Relaxed point defects in YTbLi2Te4 (P2/m)

Each is one defect in a periodic cell, named by the atoms that it adds and removes. Nearby atoms may have rearranged, and its site needn't be the most stable one. Unless it was free, the lattice is the bulk crystal's, which may come from another functional.

Te in place of one Tb atom (Li16Tb7Te33Y8, charge -2, atomic moments summing to 0.7 μB), loosely relaxed in r2SCAN+rVV10:
64
Lattice="1.328 8.6851 -7.327 1.328 -8.6851 -7.327 -14.3427 0 0.029" pbc="T T T"
Te -6.476 -0.001 -13.737
Li -8.619 -2.105 -12.626
Tb -1.368 -0.012 -12.627
Li -8.678 2.16 -12.635
Te -10.517 0.023 -11.888
Te -3.229 -2.225 -11.833
Te -3.247 2.196 -11.827
Li 1.947 -2.218 -10.972
Li -5.238 4.315 -10.952
Li -5.353 0.004 -10.895
Li -12.34 2.25 -10.864
Te -6.886 -2.355 -10.239
Te -7.033 2.27 -10.212
Te 0.022 -4.381 -10.065
Te 0.116 -0.01 -10.015
Te 0.021 4.385 -10.048
Tb -8.945 -4.288 -9.283
Tb -8.986 4.337 -9.293
Li -1.71 -2.182 -9.188
Li -1.705 2.19 -9.187
Te -9.584 -0.127 -9.127
Te -3.843 0.009 -8.273
Te -11.046 -6.556 -8.181
Te -3.821 -4.384 -8.218
Te -3.858 4.355 -8.24
Te -11.043 6.571 -8.187
Te -11.093 2.593 -8.07
Te -11.084 -2.611 -7.973
Y -12.462 -0.001 -7.541
Y -5.852 -2.168 -7.439
Y -5.9 2.152 -7.445
Y -5.836 -6.522 -7.317
Y 1.161 -4.468 -7.274
Y 1.207 4.454 -7.258
Y -5.844 6.508 -7.307
Te -7.891 -0.027 -6.555
Te -7.782 4.34 -6.45
Te -0.73 -6.592 -6.368
Te -7.754 -4.347 -6.438
Te -0.597 -2.124 -6.441
Te -0.585 2.122 -6.44
Te -0.722 6.584 -6.394
Tb -2.604 -0.003 -5.466
Tb -2.639 -4.285 -5.396
Li -9.973 2.269 -5.386
Tb -2.63 4.279 -5.434
Li -9.937 -2.165 -5.329
Te -4.611 -2.134 -4.576
Te -11.722 0.028 -4.603
Te -4.613 2.127 -4.589
Te -11.801 -4.358 -4.529
Te -11.783 4.422 -4.515
Li 0.661 -2.167 -3.674
Li -13.669 2.182 -3.634
Li -6.459 4.275 -3.623
Li -6.461 -0.003 -3.528
Te -8.399 -2.099 -2.808
Te -8.405 2.109 -2.807
Te -1.311 0.01 -2.739
Li -3.112 -2.164 -1.932
Tb -10.413 0.016 -1.899
Li -3.121 2.173 -1.906
Te -5.176 -0.009 -0.856
Y -0.023 0.004 -0.043

Te in place of one Y atom (Li16Tb8Te33Y7, charge -1), loosely relaxed in r2SCAN+rVV10:
64
Lattice="1.328 8.6851 -7.327 1.328 -8.6851 -7.327 -14.3427 0 0.029" pbc="T T T"
Te 1.825 0.051 -14.353
Te -6.457 0.004 -13.731
Tb -0.984 0.002 -12.887
Li -8.7 -2.142 -12.81
Li -8.707 2.125 -12.799
Te -3.158 -2.084 -11.87
Te -10.538 -0.004 -11.924
Te -3.159 2.088 -11.867
Li -5.166 -4.296 -10.994
Li -5.132 0.005 -11.041
Li -5.178 4.298 -10.983
Li -12.333 -2.251 -10.942
Li -12.303 2.218 -10.877
Te -7.081 -2.161 -10.173
Te -7.083 2.175 -10.175
Te 0.134 0.001 -10.093
Te 0.067 4.34 -10.053
Te 0.055 -4.354 -10.045
Tb -9.019 -4.384 -9.251
Li -1.688 -2.147 -9.253
Tb -9.024 0.007 -9.323
Li -1.693 2.137 -9.249
Tb -9.031 4.396 -9.243
Te -10.984 -6.473 -8.226
Te -3.872 -4.308 -8.216
Te -10.968 -2.123 -8.206
Te -3.859 0.007 -8.226
Te -10.972 2.126 -8.196
Te -3.872 4.317 -8.223
Te -11.005 6.498 -8.221
Y -5.862 -2.155 -7.355
Y -5.863 2.17 -7.357
Y -5.806 -6.52 -7.303
Y -12.879 -4.282 -7.349
Y 1.327 0 -7.323
Y -12.896 4.293 -7.342
Y -5.803 6.532 -7.306
Te -7.835 0.007 -6.466
Te -0.676 -6.101 -6.42
Te -7.771 -4.339 -6.412
Te -0.637 -2.127 -6.391
Te -0.641 2.121 -6.392
Te -7.769 4.356 -6.411
Te -0.672 6.115 -6.407
Li -9.935 -2.18 -5.373
Tb -2.639 0.003 -5.418
Li -9.936 2.172 -5.363
Tb -2.758 -4.24 -5.316
Tb -2.744 4.261 -5.325
Te -11.718 -4.343 -4.578
Te -11.716 -0.003 -4.578
Te -11.714 4.335 -4.577
Te -4.656 -2.099 -4.501
Te -4.651 2.106 -4.505
Li -6.568 0.003 -3.603
Li -13.619 -2.143 -3.549
Li -13.624 2.135 -3.544
Te -8.4 -2.136 -2.787
Te -8.395 2.143 -2.786
Te -1.336 -0.01 -2.632
Li -3.103 -2.236 -1.886
Tb -10.449 0.006 -1.856
Li -3.142 2.209 -1.935
Te -5.138 0.006 -0.912

Te in place of one Y atom (Li16Tb8Te33Y7, charge -3), loosely relaxed in r2SCAN+rVV10:
64
Lattice="1.328 8.6851 -7.327 1.328 -8.6851 -7.327 -14.3427 0 0.029" pbc="T T T"
Te -6.462 -0.008 -13.716
Te 1.977 1.17 -13.279
Tb -0.987 0.122 -12.854
Li -8.614 2.102 -12.752
Te -3.15 -2.09 -11.864
Te -10.147 -0.238 -11.866
Te -3.238 2.123 -11.841
Li -12.241 -2.189 -11.086
Li -5.18 -4.266 -11.006
Li -5.171 -0.024 -10.944
Li -5.214 4.288 -10.936
Li -12.381 2.216 -10.698
Te 0.229 -4.268 -10.14
Te -7.105 -2.149 -10.1
Te -7.121 2.141 -10.072
Te 0.049 4.272 -10.112
Te 0.04 -0.084 -10.009
Tb -9.057 -4.354 -9.224
Li -1.711 -2.271 -9.243
Li -1.724 2.108 -9.243
Tb -9.078 4.375 -9.212
Tb -9.085 -0.041 -9.123
Te -10.924 -6.512 -8.254
Te -4.075 -4.204 -8.288
Te -3.896 -0.011 -8.232
Te -11.05 2.139 -8.155
Te -3.885 4.329 -8.233
Te -11.044 6.502 -8.217
Te -11.063 -2.254 -8.118
Y -5.835 -6.535 -7.315
Te -1.49 -6.126 -7.261
Y -5.925 -2.115 -7.26
Y 1.312 -0.086 -7.315
Y -5.813 2.17 -7.318
Y 1.325 4.408 -7.334
Y -5.835 6.505 -7.265
Y 1.247 -4.699 -7.232
Te -0.658 -2.249 -6.459
Te -0.638 2.137 -6.481
Te -0.679 6.412 -6.5
Te -7.807 -4.365 -6.368
Te -7.792 4.311 -6.374
Te -7.822 0.049 -6.327
Li -9.905 6.32 -5.548
Li -9.939 -2.224 -5.367
Tb -2.576 -0.017 -5.386
Tb -2.595 4.388 -5.408
Tb -2.775 -4.249 -5.344
Li -9.955 2.13 -5.341
Te -11.695 -4.357 -4.556
Te -11.71 -0.042 -4.582
Te -11.722 4.271 -4.591
Te -4.66 -2.096 -4.471
Te -4.56 2.176 -4.514
Li -13.666 -2.16 -3.609
Li -13.653 2.022 -3.569
Li -6.507 0.049 -3.545
Te -8.427 -2.179 -2.755
Te -1.177 -0.094 -2.808
Te -8.43 2.144 -2.775
Li -2.607 2.128 -2.572
Li -2.945 -2.085 -1.922
Tb -10.453 -0.021 -1.848
Te -5.27 -0.076 -0.905

Li in place of one Te atom (Li17Tb8Te31Y8, charge +3), loosely relaxed in r2SCAN+rVV10:
64
Lattice="1.328 8.6851 -7.327 1.328 -8.6851 -7.327 -14.3427 0 0.029" pbc="T T T"
Te -6.523 0.001 -13.718
Tb -1.405 0 -12.633
Te -3.283 -2.21 -11.814
Te -3.284 2.209 -11.814
Li 1.846 -0.01 -11.484
Li -5.191 -0.001 -11.04
Li 1.979 -3.106 -10.927
Li 1.974 3.092 -10.923
Te -7.184 -2.105 -10.143
Te -7.183 2.105 -10.141
Te -0.062 -4.545 -9.947
Te -0.22 0.008 -9.89
Te -0.059 4.549 -9.948
Tb -9.013 -4.356 -9.246
Li -1.791 -2.293 -9.179
Li -1.793 2.304 -9.178
Tb -9.011 4.356 -9.246
Tb -8.929 0 -8.88
Te -11.13 -2.117 -8.516
Te -11.124 2.122 -8.505
Te -3.891 0 -8.337
Te -3.812 -4.405 -8.211
Te -3.81 4.406 -8.209
Te -11.001 -6.555 -8.121
Te -11.001 6.554 -8.119
Y -5.755 -2.207 -7.387
Y -5.755 2.207 -7.385
Y -5.846 -6.519 -7.287
Y -12.989 -4.345 -7.3
Y 1.301 0 -7.317
Y -12.989 4.345 -7.299
Y -5.845 6.521 -7.286
Te -7.782 -4.277 -6.435
Te -0.626 -2.2 -6.401
Te -0.625 2.201 -6.399
Te -7.78 4.279 -6.435
Te -7.696 -0.001 -6.266
Te -0.392 -6.641 -6.078
Te -0.394 6.638 -6.075
Tb -2.685 -0.001 -5.574
Li -9.61 -6.163 -5.536
Li -9.612 6.16 -5.533
Tb -2.62 -4.355 -5.368
Li -9.817 -2.078 -5.356
Li -9.819 2.071 -5.357
Tb -2.62 4.355 -5.366
Te -11.591 4.204 -4.651
Te -11.592 -4.209 -4.65
Te -4.57 -2.165 -4.575
Te -11.702 -0.004 -4.608
Te -4.569 2.163 -4.575
Li -6.469 -4.297 -3.662
Li -13.63 -2.129 -3.691
Li -13.632 2.126 -3.685
Li -6.467 4.296 -3.667
Li -6.406 0.001 -3.519
Te -1.372 0.002 -2.866
Te -8.38 -2.174 -2.774
Te -8.38 2.175 -2.775
Li -3.281 -2.078 -1.934
Tb -10.319 0 -1.937
Li -3.278 2.08 -1.928
Te -5.141 0.002 -0.839
Y -0.097 -0.002 -0.377

Li in place of one Tb atom (Li17Tb7Te32Y8, charge -2), loosely relaxed in r2SCAN+rVV10:
64
Lattice="1.328 8.6851 -7.327 1.328 -8.6851 -7.327 -14.3427 0 0.029" pbc="T T T"
Y -11.622 0.001 -14.527
Te -6.473 -0.002 -13.744
Tb -1.312 0 -12.733
Li -8.696 -2.119 -12.645
Li -8.705 2.112 -12.64
Te -3.248 -2.169 -11.849
Te -10.421 -0.004 -11.834
Te -3.249 2.164 -11.849
Li -12.274 -2.114 -10.973
Li -12.274 2.108 -10.973
Li -5.283 -4.271 -10.922
Li -5.293 -0.001 -10.901
Li -5.284 4.266 -10.919
Te 0.061 -4.335 -10.059
Te -7.092 -2.17 -10.135
Te 0.036 -0.001 -10.056
Te -7.096 2.167 -10.134
Te 0.06 4.334 -10.057
Li -8.877 -0.006 -9.268
Tb -9.039 -4.264 -9.245
Li -1.741 -2.174 -9.235
Li -1.739 2.175 -9.234
Tb -9.039 4.259 -9.244
Te -11.028 -6.512 -8.2
Te -3.869 -4.335 -8.216
Te -11.043 -2.162 -8.215
Te -3.857 -0.001 -8.209
Te -11.041 2.162 -8.217
Te -3.87 4.329 -8.218
Te -11.029 6.508 -8.202
Y -5.844 -6.509 -7.327
Y -12.979 -4.319 -7.309
Y -5.898 -2.133 -7.342
Y -12.945 0.002 -7.336
Y -5.901 2.129 -7.342
Y -12.978 4.311 -7.309
Y -5.844 6.506 -7.328
Te -0.657 -6.513 -6.446
Te -7.808 -4.348 -6.416
Te -0.648 -2.155 -6.436
Te -7.825 -0.002 -6.398
Te -0.65 2.152 -6.433
Te -7.808 4.344 -6.419
Te -0.654 6.511 -6.447
Li -9.927 -2.127 -5.482
Li -9.925 2.118 -5.482
Tb -2.642 -4.336 -5.393
Tb -2.646 -0.001 -5.355
Tb -2.642 4.332 -5.395
Te -11.751 -4.316 -4.575
Te -11.761 -0.001 -4.569
Te -11.752 4.314 -4.579
Te -4.587 -2.184 -4.51
Te -4.589 2.18 -4.51
Li -6.568 -0.002 -3.801
Li 0.655 -2.167 -3.657
Li 0.661 2.168 -3.656
Te -8.447 -2.177 -2.789
Te -8.444 2.174 -2.79
Te -1.25 0 -2.71
Li -3.039 -2.171 -1.929
Tb -10.374 -0.001 -1.906
Li -3.041 2.175 -1.928
Te -5.206 -0.002 -0.906

Li in place of one Y atom (Li17Tb8Te32Y7, charge -2), relaxed in r2SCAN+rVV10:
64
Lattice="1.328 8.6851 -7.327 1.328 -8.6851 -7.327 -14.3427 0 0.029" pbc="T T T"
Te -6.472 -0.001 -13.721
Tb -1.238 -0.003 -12.76
Li -8.698 -2.147 -12.734
Li -8.719 2.145 -12.716
Te -10.45 -0.004 -11.938
Te -3.244 -2.154 -11.841
Te -3.245 2.159 -11.838
Li -5.178 -4.342 -10.975
Li -12.319 -2.124 -11.02
Li -12.315 2.129 -11.025
Li -5.183 0.001 -10.943
Te 0.063 -4.319 -10.055
Te -7.106 -2.18 -10.121
Te 0.052 0.002 -10.054
Te -7.108 2.182 -10.124
Te 0.062 4.323 -10.057
Tb -9.098 0 -9.334
Tb -9.081 -4.375 -9.222
Li -1.725 -2.165 -9.229
Li -1.725 2.172 -9.228
Tb -9.083 4.377 -9.223
Te -11.031 -6.514 -8.192
Te -3.883 -4.334 -8.223
Te -11.04 -2.17 -8.185
Te -3.858 0.002 -8.197
Te -11.038 2.174 -8.189
Te -3.883 4.336 -8.226
Te -11.03 6.519 -8.195
Li -13.009 -8.667 -7.299
Y -5.841 -6.517 -7.314
Y -13.012 -4.408 -7.3
Y -5.841 -2.152 -7.314
Y -13.011 0.003 -7.301
Y -5.842 2.155 -7.314
Y -13.011 4.41 -7.299
Y -5.837 6.52 -7.315
Te -0.653 -6.516 -6.43
Te -7.796 -4.335 -6.402
Te -0.642 -2.17 -6.438
Te -7.826 0.001 -6.427
Te -0.645 2.173 -6.44
Te -7.799 4.34 -6.402
Te -0.649 6.513 -6.435
Tb -2.601 -4.374 -5.403
Li -9.958 -2.166 -5.401
Li -9.959 2.164 -5.403
Tb -2.604 4.379 -5.403
Tb -2.588 0.002 -5.293
Te -11.749 -4.318 -4.572
Te -11.737 0 -4.577
Te -11.748 4.32 -4.567
Te -4.576 -2.181 -4.504
Te -4.578 2.181 -4.506
Li -6.502 0 -3.682
Li -6.506 -4.341 -3.649
Li 0.63 -2.115 -3.627
Li 0.627 2.136 -3.619
Te -8.44 -2.154 -2.788
Te -8.438 2.158 -2.789
Te -1.233 0.009 -2.697
Li -2.971 -2.126 -1.911
Tb -10.444 0.001 -1.863
Li -2.993 2.131 -1.899
Te -5.208 0.003 -0.903

Tb in place of one Te atom (Li16Tb9Te31Y8, charge +3), relaxed in r2SCAN+rVV10:
64
Lattice="1.328 8.6851 -7.327 1.328 -8.6851 -7.327 -14.3427 0 0.029" pbc="T T T"
Te -6.503 0.029 -13.689
Tb -1.374 -0.021 -12.771
Te -3.213 -2.21 -11.834
Tb -11.81 -0.63 -11.839
Te -3.196 2.186 -11.842
Li -5.19 0.021 -11.019
Li -12.329 2.945 -10.803
Te -7.117 -2.087 -10.156
Te -7.174 2.122 -10.161
Li 1.587 -2.812 -10.099
Te 0.145 -0.311 -10.11
Te -0.013 4.456 -10.001
Te -0.104 -4.716 -9.916
Tb -9.006 -4.291 -9.228
Li -1.812 -2.432 -9.203
Li -1.904 2.391 -9.184
Tb -8.999 4.369 -9.194
Tb -8.911 -0.003 -8.873
Te -3.83 0.025 -8.424
Te -11.053 2.161 -8.343
Te -10.937 -6.458 -8.178
Te -3.792 -4.424 -8.248
Te -3.843 4.404 -8.246
Te -10.975 6.552 -8.162
Te -10.971 -2.165 -8.082
Y -5.713 -2.197 -7.422
Y -5.766 2.198 -7.413
Y -5.849 -6.5 -7.307
Y -12.978 -0.014 -7.254
Y -12.989 4.373 -7.32
Y -5.863 6.515 -7.281
Y -12.999 -4.43 -7.206
Te -0.605 -2.216 -6.463
Te -0.606 2.195 -6.493
Te -0.601 6.598 -6.53
Te -7.75 -4.253 -6.43
Te -7.804 4.282 -6.372
Te -7.652 -0.021 -6.277
Te -0.246 -6.752 -6.001
Tb -2.65 -0.016 -5.665
Li -9.491 6.408 -5.579
Li -9.583 -6.156 -5.541
Li -9.633 1.92 -5.452
Tb -2.559 -4.354 -5.414
Tb -2.591 4.318 -5.402
Li -9.946 -2.043 -5.245
Te -11.611 -4.269 -4.568
Te -4.53 -2.195 -4.622
Te -4.554 2.148 -4.627
Te -11.741 0.174 -4.542
Te -11.96 5.152 -4.481
Li -6.48 -4.285 -3.682
Li -13.636 -2.185 -3.722
Li 0.464 2.048 -3.73
Li -6.449 4.304 -3.659
Li -6.424 0.007 -3.57
Te -1.439 -0.08 -2.981
Te -8.381 -2.148 -2.777
Te -8.415 2.235 -2.813
Li -3.278 -2.128 -1.997
Li -3.36 1.975 -2.031
Tb -10.314 0.031 -1.888
Te -5.204 0.003 -0.902
Y 0.002 0.073 -0.571

Tb in place of one Te atom (Li16Tb9Te31Y8, charge +5), loosely relaxed in r2SCAN+rVV10:
64
Lattice="1.328 8.6851 -7.327 1.328 -8.6851 -7.327 -14.3427 0 0.029" pbc="T T T"
Te -6.365 0.114 -13.769
Tb -1.34 0.083 -12.633
Te -3.26 2.272 -11.864
Te -3.24 -2.153 -11.84
Tb -10.439 -2.069 -11.781
Li -5.1 0.122 -11.116
Li 1.735 2.528 -10.881
Li 0.828 -2.141 -10.373
Te -7.56 -2.03 -10.352
Te -7.208 2.132 -10.152
Te -0.062 -4.573 -9.959
Te -0.047 0.299 -9.964
Te 0.017 4.578 -10.033
Li -2.006 -2.217 -9.155
Li -1.834 2.378 -9.199
Tb -9.011 4.371 -9.217
Tb -9.043 -4.5 -9.146
Tb -8.988 0.153 -8.774
Te -11.204 -2.095 -8.695
Te -3.894 -0.012 -8.405
Te -3.862 -4.305 -8.317
Te -11.074 2.217 -8.273
Te -3.744 4.414 -8.228
Te -11.035 -6.585 -8.046
Te -10.933 6.648 -7.562
Y -5.747 -6.473 -7.366
Y -5.798 -2.156 -7.436
Y -5.7 2.209 -7.433
Y 1.248 4.333 -7.408
Y 1.322 -4.344 -7.308
Y 1.296 0.053 -7.287
Y -5.72 6.543 -7.345
Te -0.646 -2.15 -6.521
Te -7.782 -4.254 -6.449
Te -0.663 2.204 -6.401
Te -7.685 4.258 -6.45
Te -0.572 -6.52 -6.321
Te -7.664 0.008 -6.26
Te -0.277 6.646 -5.891
Li -8.748 6.512 -5.759
Tb -2.691 0.002 -5.597
Li -9.682 -6.072 -5.474
Tb -2.629 -4.296 -5.444
Li -9.742 1.942 -5.426
Tb -2.632 4.342 -5.337
Li -9.862 -2.218 -5.231
Te -4.609 -2.145 -4.65
Te -11.717 -0.124 -4.57
Te -4.559 2.151 -4.595
Te -11.749 3.797 -4.572
Te -11.75 -4.294 -4.55
Li 0.629 -2.173 -3.9
Li -6.37 4.229 -3.787
Li -6.45 -4.284 -3.641
Li 0.489 2.024 -3.648
Li -6.385 0.009 -3.509
Te -1.367 -0.088 -2.886
Te -8.394 -2.168 -2.769
Te -8.395 2.165 -2.807
Li -3.341 -2.119 -2.048
Tb -10.324 0.001 -1.912
Li -3.255 2.107 -1.869
Te -5.068 0.016 -0.867
Y -0.211 0.073 -0.35

Tb in place of one Te atom (Li16Tb9Te31Y8, charge +4, atomic moments summing to 0.6 μB), loosely relaxed in r2SCAN+rVV10:
64
Lattice="1.328 8.6851 -7.327 1.328 -8.6851 -7.327 -14.3427 0 0.029" pbc="T T T"
Te -6.517 0.03 -13.715
Tb -1.397 -0.012 -12.749
Te -3.233 -2.21 -11.808
Tb -11.861 -0.73 -11.795
Te -3.231 2.183 -11.82
Li -5.179 0.021 -11.032
Li -12.318 2.98 -10.834
Te -7.126 -2.067 -10.163
Te -7.17 2.125 -10.16
Li 1.523 -2.875 -10.137
Te 0.148 -0.316 -10.092
Te -0.03 4.464 -9.999
Te -0.144 -4.764 -9.878
Tb -8.966 -4.283 -9.251
Li -1.815 -2.421 -9.178
Li -1.903 2.377 -9.166
Tb -8.98 4.377 -9.223
Tb -8.847 0.015 -8.819
Te -3.828 0.019 -8.41
Te -11.067 2.143 -8.4
Te -10.937 -6.453 -8.209
Te -3.789 -4.424 -8.235
Te -11.003 -2.115 -8.186
Te -3.822 4.412 -8.222
Te -10.99 6.56 -8.214
Y -5.694 -2.207 -7.415
Y -5.732 2.212 -7.407
Y -5.846 -6.497 -7.298
Y -12.988 4.378 -7.343
Y -5.857 6.518 -7.275
Y -12.994 -4.423 -7.2
Y -12.992 0.001 -7.227
Te -7.763 -4.241 -6.455
Te -0.603 -2.216 -6.453
Te -0.606 2.2 -6.474
Te -0.62 6.616 -6.518
Te -7.804 4.277 -6.393
Te -7.623 -0.013 -6.24
Te -0.278 -6.743 -5.988
Li -9.585 -6.15 -5.57
Tb -2.688 -0.015 -5.637
Li -9.498 6.391 -5.633
Li -9.629 1.952 -5.474
Tb -2.599 -4.373 -5.399
Tb -2.616 4.323 -5.37
Li -9.902 -2.022 -5.307
Te -11.587 -4.237 -4.602
Te -4.54 -2.196 -4.597
Te -11.711 0.168 -4.562
Te -4.563 2.152 -4.599
Te -11.956 5.127 -4.491
Li -6.474 -4.298 -3.685
Li -13.637 -2.156 -3.717
Li 0.486 2.042 -3.722
Li -6.445 4.311 -3.662
Li -6.396 -0.001 -3.54
Te -1.407 -0.092 -2.961
Te -8.365 -2.153 -2.79
Te -8.397 2.224 -2.824
Li -3.272 -2.115 -1.98
Li -3.373 1.931 -2.001
Tb -10.284 0.021 -1.925
Te -5.201 -0.002 -0.887
Y 0.015 0.088 -0.515

Y in place of one Te atom (Li16Tb8Te31Y9, charge +3), relaxed in r2SCAN+rVV10:
64
Lattice="1.328 8.6851 -7.327 1.328 -8.6851 -7.327 -14.3427 0 0.029" pbc="T T T"
Te -6.505 0.028 -13.693
Tb -1.375 -0.021 -12.771
Te -3.213 -2.212 -11.835
Y -11.833 -0.615 -11.829
Te -3.198 2.187 -11.84
Li -5.184 0.021 -11.02
Li -12.33 2.954 -10.805
Te -7.109 -2.089 -10.155
Te -7.17 2.119 -10.162
Li 1.578 -2.802 -10.096
Te 0.13 -0.3 -10.101
Te -0.016 4.455 -9.997
Te -0.102 -4.713 -9.915
Tb -9.005 -4.288 -9.233
Li -1.818 -2.432 -9.198
Li -1.904 2.383 -9.181
Tb -8.995 4.367 -9.2
Tb -8.911 -0.008 -8.879
Te -3.829 0.023 -8.417
Te -11.051 2.158 -8.353
Te -10.939 -6.459 -8.197
Te -3.788 -4.424 -8.248
Te -3.842 4.402 -8.247
Te -10.976 6.547 -8.184
Te -10.971 -2.164 -8.081
Y -5.708 -2.204 -7.419
Y -5.76 2.201 -7.41
Y -5.843 -6.497 -7.306
Y -12.978 -0.011 -7.258
Y -12.983 4.374 -7.318
Y -5.859 6.511 -7.28
Y -12.996 -4.432 -7.209
Te -0.605 -2.217 -6.459
Te -0.602 2.198 -6.486
Te -0.604 6.597 -6.532
Te -7.753 -4.254 -6.433
Te -7.808 4.282 -6.373
Te -7.65 -0.022 -6.276
Te -0.249 -6.75 -6
Tb -2.648 -0.012 -5.655
Li -9.586 -6.163 -5.551
Li -9.498 6.418 -5.585
Li -9.627 1.912 -5.456
Tb -2.564 -4.357 -5.411
Tb -2.592 4.32 -5.402
Li -9.944 -2.048 -5.248
Te -11.607 -4.275 -4.574
Te -4.529 -2.193 -4.618
Te -4.553 2.151 -4.625
Te -11.739 0.17 -4.547
Te -11.964 5.178 -4.481
Li -6.482 -4.289 -3.682
Li -13.634 -2.184 -3.72
Li 0.458 2.032 -3.723
Li -6.45 4.306 -3.659
Li -6.418 0.007 -3.565
Te -1.436 -0.08 -2.971
Te -8.379 -2.147 -2.778
Te -8.414 2.232 -2.816
Li -3.279 -2.132 -1.988
Li -3.358 1.977 -2.027
Tb -10.315 0.029 -1.893
Te -5.204 0.003 -0.901
Y 0.01 0.069 -0.559

Y in place of one Te atom (Li16Tb8Te31Y9, charge +5), loosely relaxed in r2SCAN+rVV10:
64
Lattice="1.328 8.6851 -7.327 1.328 -8.6851 -7.327 -14.3427 0 0.029" pbc="T T T"
Te -6.362 0.116 -13.769
Tb -1.341 0.083 -12.633
Te -3.261 2.273 -11.864
Te -3.241 -2.153 -11.839
Y -10.439 -2.069 -11.784
Li -5.1 0.122 -11.116
Li 1.732 2.529 -10.879
Li 0.832 -2.139 -10.374
Te -7.565 -2.031 -10.358
Te -7.209 2.131 -10.151
Te -0.06 -4.571 -9.956
Te -0.054 0.296 -9.96
Te 0.016 4.578 -10.03
Li -2.002 -2.21 -9.156
Li -1.836 2.38 -9.199
Tb -9.014 4.371 -9.218
Tb -9.045 -4.503 -9.148
Tb -8.989 0.152 -8.773
Te -11.205 -2.092 -8.701
Te -3.897 -0.013 -8.406
Te -3.862 -4.306 -8.317
Te -11.075 2.219 -8.278
Te -3.742 4.415 -8.23
Te -11.035 -6.585 -8.047
Te -10.936 6.646 -7.562
Y -5.747 -6.47 -7.366
Y -5.798 -2.158 -7.435
Y -5.699 2.208 -7.432
Y 1.25 4.331 -7.403
Y 1.325 -4.344 -7.308
Y 1.298 0.055 -7.286
Y -5.718 6.542 -7.343
Te -7.784 -4.254 -6.454
Te -0.644 -2.152 -6.519
Te -0.662 2.205 -6.403
Te -7.687 4.259 -6.449
Te -0.573 -6.52 -6.32
Te -7.664 0.006 -6.259
Te -0.274 6.65 -5.888
Li -8.751 6.516 -5.763
Tb -2.691 0.003 -5.6
Li -9.682 -6.071 -5.475
Tb -2.63 -4.298 -5.444
Li -9.742 1.941 -5.423
Tb -2.63 4.342 -5.335
Li -9.862 -2.219 -5.229
Te -4.61 -2.147 -4.649
Te -11.719 -0.125 -4.57
Te -4.561 2.151 -4.593
Te -11.75 3.789 -4.57
Te -11.75 -4.293 -4.55
Li 0.628 -2.174 -3.899
Li -6.369 4.228 -3.787
Li -6.452 -4.285 -3.643
Li 0.488 2.025 -3.647
Li -6.386 0.008 -3.509
Te -1.369 -0.088 -2.886
Te -8.394 -2.169 -2.766
Te -8.395 2.164 -2.807
Li -3.339 -2.118 -2.051
Tb -10.327 0.001 -1.913
Li -3.254 2.109 -1.872
Te -5.069 0.015 -0.867
Y -0.207 0.075 -0.347

Y in place of one Te atom (Li16Tb8Te31Y9, charge +4, atomic moments summing to 0.6 μB), relaxed in r2SCAN+rVV10:
64
Lattice="1.328 8.6851 -7.327 1.328 -8.6851 -7.327 -14.3427 0 0.029" pbc="T T T"
Te -6.516 0.028 -13.715
Tb -1.399 -0.015 -12.745
Te -3.233 -2.207 -11.813
Y -11.846 -0.704 -11.788
Te -3.23 2.181 -11.826
Li -5.169 0.021 -11.027
Li -12.319 2.985 -10.837
Te -7.119 -2.065 -10.155
Te -7.164 2.12 -10.158
Li 1.513 -2.86 -10.143
Te 0.127 -0.305 -10.079
Te -0.03 4.461 -9.989
Te -0.144 -4.755 -9.878
Tb -8.969 -4.287 -9.257
Li -1.823 -2.42 -9.175
Li -1.898 2.366 -9.166
Tb -8.976 4.371 -9.23
Tb -8.848 0.014 -8.825
Te -3.82 0.018 -8.395
Te -11.066 2.14 -8.406
Te -10.94 -6.456 -8.221
Te -3.792 -4.43 -8.229
Te -11.007 -2.111 -8.195
Te -3.82 4.41 -8.22
Te -10.98 6.551 -8.235
Y -5.694 -2.213 -7.413
Y -5.735 2.217 -7.403
Y -5.848 -6.495 -7.301
Y -12.983 4.378 -7.338
Y -5.859 6.509 -7.276
Y -12.993 -4.429 -7.209
Y -12.993 0.003 -7.228
Te -7.764 -4.241 -6.46
Te -0.603 -2.217 -6.45
Te -0.604 2.203 -6.466
Te -0.633 6.609 -6.52
Te -7.809 4.276 -6.396
Te -7.618 -0.015 -6.241
Te -0.292 -6.737 -5.988
Li -9.585 -6.156 -5.576
Tb -2.677 -0.015 -5.613
Li -9.502 6.394 -5.635
Li -9.624 1.952 -5.476
Tb -2.6 -4.374 -5.392
Tb -2.62 4.326 -5.364
Li -9.901 -2.023 -5.313
Te -11.587 -4.238 -4.607
Te -4.542 -2.196 -4.603
Te -11.712 0.171 -4.574
Te -4.565 2.149 -4.598
Te -11.955 5.134 -4.492
Li -6.472 -4.301 -3.686
Li -13.637 -2.151 -3.713
Li 0.481 2.033 -3.71
Li -6.445 4.313 -3.663
Li -6.394 -0.004 -3.54
Te -1.402 -0.089 -2.954
Te -8.365 -2.156 -2.79
Te -8.396 2.228 -2.823
Li -3.27 -2.114 -1.982
Li -3.365 1.932 -1.997
Tb -10.284 0.025 -1.933
Te -5.202 -0.003 -0.886
Y 0.011 0.081 -0.516
